Relaxed surfaces of IrGe2 (Cmce)

Miller indices refer to the conventional cell with roughly a = 11.5 Å, b = 5.9 Å, c = 5.8 Å. A slab's termination, or an adsorbate's site, needn't be the most stable one. Unless it was free, the lattice is the bulk crystal's, which may come from another functional.

A (111) slab (24 Ge and 12 Ir atoms), relaxed in r2SCAN:
36
Lattice="6.4639 0 0 2.6384 7.835 0 0 0 25.9967" pbc="T T F"
Ge 4.669 7.491 7.223
Ge 2.503 2.034 7.918
Ge 7.08 6.38 8.088
Ge 5.935 2.343 8.378
Ir 9.066 7.797 8.665
Ir 7.768 4.001 8.782
Ir 3.922 3.092 9.647
Ir 5.078 7.046 9.703
Ge 3.008 5.511 9.828
Ge 4.426 0.636 10.096
Ge 5.806 4.7 10.164
Ge 0.812 0.611 10.976
Ge 1.649 2.932 11.023
Ge 4.607 2.84 12.06
Ge 5.881 6.762 12.098
Ge 2.265 5.794 12.163
Ir 5.248 0.427 12.503
Ir 6.558 4.379 12.606
Ir 2.544 3.456 13.391
Ir 3.854 7.408 13.494
Ge 6.837 2.041 13.834
Ge 3.221 1.073 13.899
Ge 4.495 4.995 13.937
Ge 7.454 4.903 14.973
Ge 8.29 7.224 15.02
Ge 3.296 3.135 15.833
Ge 4.676 7.199 15.9
Ge 6.094 2.324 16.169
Ir 4.024 0.789 16.294
Ir 5.18 4.743 16.35
Ir 1.335 3.834 17.215
Ir 0.036 0.038 17.332
Ge 3.167 5.492 17.618
Ge 2.023 1.455 17.908
Ge 6.599 5.801 18.078
Ge 4.433 0.344 18.773

A (111) slab (24 Ge and 12 Ir atoms), relaxed in r2SCAN with the first 12 atoms held:
36
Lattice="6.4639 0 0 2.6384 7.835 0 0 0 25.0267" pbc="T T F"
Ge 5.867 2.369 11.06
Ge 7.193 6.294 11.051
Ge 2.243 1.414 11.249
Ir 1.407 3.88 11.563
Ir 2.726 7.797 11.563
Ir 3.87 3.05 12.494
Ir 5.189 6.968 12.494
Ge 3.034 5.516 12.808
Ge 4.548 0.636 13.006
Ge 5.873 4.561 12.997
Ge 0.924 0.559 13.975
Ge 1.715 2.906 13.973
Ge 0.771 1.913 7.352
Ge 4.839 4.897 7.403
Ge 2.039 5.838 7.37
Ir 2.707 3.493 7.836
Ir 3.966 7.323 7.846
Ir 5.216 2.64 8.622
Ir 6.48 6.483 8.626
Ge 3.085 1.134 8.834
Ge 5.814 0.224 9.144
Ge 7.17 4.103 9.157
Ge 3.562 4.04 10.125
Ge 4.329 6.359 10.126
Ge 4.652 2.822 14.925
Ge 5.923 6.673 14.911
Ge 2.268 5.754 15.103
Ir 6.63 4.297 15.425
Ir 5.225 0.377 15.516
Ir 2.636 3.522 16.312
Ir 3.964 7.402 16.309
Ge 3.192 1.163 16.717
Ge 6.864 1.946 16.855
Ge 4.625 4.983 16.871
Ge 8.371 6.668 17.552
Ge 7.156 4.247 18.028

A (311) slab (32 Ge and 16 Ir atoms), relaxed in r2SCAN:
48
Lattice="8.2673 0 0 2.0787 8.4676 0 0 0 24.4522" pbc="T T F"
Ge 2.071 2.661 7.17
Ge 4.149 6.336 7.41
Ge 8.271 6.376 7.444
Ir 4.126 3.828 7.78
Ir 8.3 3.85 7.79
Ge 4.905 1.41 7.959
Ge 7.521 1.42 7.987
Ir 2.11 7.45 8.422
Ir 6.179 7.455 8.419
Ge 2.067 0.5 8.525
Ge 6.214 4.902 8.717
Ge 2.07 4.941 8.762
Ge 8.276 7.831 9.91
Ge 4.15 3.432 10.214
Ge 8.259 3.429 10.225
Ir 4.156 0.924 10.415
Ir 8.238 0.922 10.441
Ge 5.368 6.928 10.746
Ge 2.914 6.975 10.789
Ir 2.079 4.485 11.224
Ir 6.198 4.468 11.26
Ge 2.073 1.906 11.459
Ge 6.193 1.934 11.521
Ge 8.28 6.049 11.629
Ge 4.129 4.832 12.824
Ge 4.138 0.48 12.931
Ge 8.257 0.508 12.993
Ir 2.062 6.397 13.228
Ir 6.211 6.414 13.192
Ge 1.228 3.907 13.664
Ge 7.04 3.954 13.706
Ir 2.092 1.492 14.011
Ir 6.174 1.489 14.037
Ge 8.259 7.449 14.238
Ge 4.15 7.452 14.227
Ge 4.133 3.05 14.542
Ge 2.072 5.94 15.69
Ge 6.195 5.98 15.735
Ge 8.263 1.914 15.927
Ir 2.032 3.431 16.03
Ir 6.23 3.426 16.033
Ge 2.809 0.994 16.465
Ge 5.425 1.004 16.493
Ir 4.109 7.032 16.662
Ir 8.283 7.053 16.673
Ge 4.138 4.506 17.008
Ge 8.26 4.545 17.042
Ge 2.071 8.22 17.282

A (201) slab (24 Ge and 12 Ir atoms), relaxed in r2SCAN:
36
Lattice="5.8403 0 0 2.9202 8.2155 0 0 0 25.4129" pbc="T T F"
Ge 1.091 1.175 7.256
Ir 2.825 2.926 7.625
Ge 4.284 5.009 7.576
Ge 7.366 5.089 7.602
Ir 2.942 7.137 7.749
Ge 3.971 0.667 7.877
Ge 5.062 7.506 9.061
Ir 5.861 0.963 9.635
Ge 4.385 3.018 9.622
Ge 1.44 3.028 9.666
Ir 5.85 5.107 9.678
Ge 7.91 6.715 10.032
Ge 3.805 5.501 11.29
Ir 5.841 7.097 11.584
Ge 1.466 0.964 11.708
Ge 4.376 0.982 11.71
Ir 2.92 3.078 11.71
Ge 6.716 4.659 12.093
Ge 4.965 3.437 13.32
Ir 2.92 5.018 13.702
Ge 4.375 7.132 13.705
Ge 7.305 7.114 13.703
Ir 5.839 0.998 13.829
Ge 2.035 2.595 14.123
Ge 3.771 1.38 15.381
Ir 5.831 2.989 15.735
Ge 4.4 5.068 15.747
Ge 7.296 5.078 15.791
Ir 5.819 7.133 15.778
Ge 0.778 0.589 16.352
Ge 7.71 7.428 17.535
Ir 2.898 0.958 17.663
Ge 4.315 3.007 17.811
Ge 1.556 3.087 17.837
Ir 3.015 5.17 17.788
Ge 4.749 6.921 18.157

A (210) slab (40 Ge and 20 Ir atoms), relaxed in r2SCAN:
60
Lattice="5.8515 0 0 0 16.4151 0 0 0 23.3477" pbc="T T F"
Ge 4.767 4.948 7.232
Ge 4.01 13.155 7.232
Ge 1.571 1.1 7.555
Ge 4.345 1.064 7.606
Ir 3.045 3.207 7.627
Ge 1.354 9.308 7.555
Ge 4.432 9.271 7.606
Ir 5.732 11.414 7.627
Ir 5.806 7.201 7.725
Ir 2.971 15.408 7.725
Ge 1.876 5.449 7.873
Ge 1.05 13.657 7.873
Ge 3.696 6.822 9.059
Ge 5.082 15.029 9.059
Ge 1.49 3.105 9.607
Ir 5.84 5.166 9.607
Ge 1.436 11.313 9.607
Ir 2.938 13.374 9.607
Ir 0.029 1.01 9.686
Ge 4.435 3.093 9.682
Ir 2.897 9.218 9.686
Ge 4.342 11.3 9.682
Ge 0.847 7.63 9.999
Ge 2.079 15.838 9.999
Ge 3.829 0.604 11.268
Ge 4.949 8.812 11.268
Ir 2.9 7.248 11.622
Ir 0.026 15.455 11.622
Ir 2.952 3.038 11.726
Ge 1.487 5.112 11.676
Ge 4.364 5.173 11.671
Ir 5.826 11.245 11.726
Ge 1.438 13.32 11.676
Ge 4.413 13.381 11.671
Ge 0.903 1.474 12.08
Ge 2.023 9.681 12.08
Ge 5.005 2.655 13.349
Ge 3.772 10.863 13.349
Ir 2.955 1.068 13.662
Ir 0.012 5.119 13.741
Ge 1.416 7.193 13.666
Ge 4.362 7.18 13.741
Ir 5.823 9.275 13.662
Ir 2.914 13.327 13.741
Ge 1.51 15.4 13.666
Ge 4.416 15.388 13.741
Ge 2.156 3.464 14.289
Ge 0.77 11.671 14.289
Ge 3.976 4.836 15.475
Ge 4.801 13.044 15.475
Ir 0.046 3.085 15.623
Ir 2.88 11.292 15.623
Ge 1.419 1.014 15.742
Ir 2.806 7.079 15.721
Ge 1.507 9.222 15.742
Ir 0.119 15.286 15.721
Ge 4.497 0.978 15.793
Ge 4.28 9.185 15.793
Ge 1.084 5.338 16.115
Ge 1.841 13.545 16.115

A (111) slab (16 Ge and 8 Ir atoms), relaxed in RPBE:
24
Lattice="6.5697 0 0 2.6776 7.9598 0 0 0 22.2272" pbc="T T F"
Ge 4.485 7.636 7.132
Ge 2.581 2.031 7.916
Ge 7.262 6.381 8.199
Ge 6.055 2.358 8.451
Ir 9.175 7.911 8.829
Ir 1.382 3.974 8.859
Ir 5.169 7.068 9.544
Ir 4.008 3.138 9.717
Ge 3.041 5.578 9.924
Ge 4.399 0.644 10.104
Ge 5.926 4.731 10.147
Ge 0.957 0.567 11.073
Ge 1.72 2.952 11.154
Ge 4.849 2.875 12.123
Ge 5.999 6.748 12.08
Ge 2.314 5.902 12.304
Ir 5.239 0.382 12.51
Ir 6.756 4.411 12.684
Ir 2.75 3.568 13.399
Ir 3.973 7.505 13.368
Ge 3.193 1.162 13.776
Ge 4.663 5.098 14.028
Ge 6.666 1.488 14.311
Ge 7.44 3.843 15.095

A (111) slab with H added as an adsorbate (16 Ge, 1 H and 8 Ir atoms), relaxed in RPBE with the first 13 atoms held:
25
Lattice="6.5697 0 0 2.6776 7.9598 0 0 0 22.2272" pbc="T T F"
Ge 4.485 7.636 5.882
Ge 2.581 2.031 6.666
Ge 7.262 6.381 6.949
Ge 6.055 2.358 7.201
Ir 1.382 3.974 7.609
Ir 9.175 7.911 7.579
Ir 5.169 7.068 8.294
Ir 4.008 3.138 8.467
Ge 3.041 5.578 8.674
Ge 4.399 0.644 8.854
Ge 5.926 4.731 8.897
Ge 0.957 0.567 9.823
Ge 1.72 2.952 9.904
Ge 6.026 6.773 10.778
Ge 4.892 2.83 10.873
Ge 2.351 5.841 11.05
Ir 5.269 0.346 11.276
Ir 6.764 4.458 11.391
Ir 2.802 3.527 12.122
Ir 4.01 7.463 12.105
Ge 3.198 1.116 12.499
Ge 4.681 5.111 12.716
Ge 7.328 3.062 13.379
Ge 6.341 0.717 13.552
H 5.713 0.386 14.947

A (111) slab with H added as an adsorbate (16 Ge, 1 H and 8 Ir atoms), relaxed in RPBE with the first 13 atoms held:
25
Lattice="6.5697 0 0 2.6776 7.9598 0 0 0 22.2272" pbc="T T F"
Ge 4.485 7.636 5.882
Ge 2.581 2.031 6.666
Ge 7.262 6.381 6.949
Ge 6.055 2.358 7.201
Ir 1.382 3.974 7.609
Ir 9.175 7.911 7.579
Ir 5.169 7.068 8.294
Ir 4.008 3.138 8.467
Ge 3.041 5.578 8.674
Ge 4.399 0.644 8.854
Ge 5.926 4.731 8.897
Ge 0.957 0.567 9.823
Ge 1.72 2.952 9.904
Ge 4.84 2.873 10.854
Ge 6.009 6.742 10.85
Ge 2.338 5.892 11.092
Ir 5.26 0.374 11.249
Ir 6.77 4.408 11.396
Ir 2.734 3.522 12.149
Ir 3.998 7.467 12.237
Ge 3.216 1.139 12.522
Ge 4.681 5.018 12.798
Ge 6.719 1.642 12.937
H 3.598 7.226 13.795
Ge 7.404 3.921 13.882
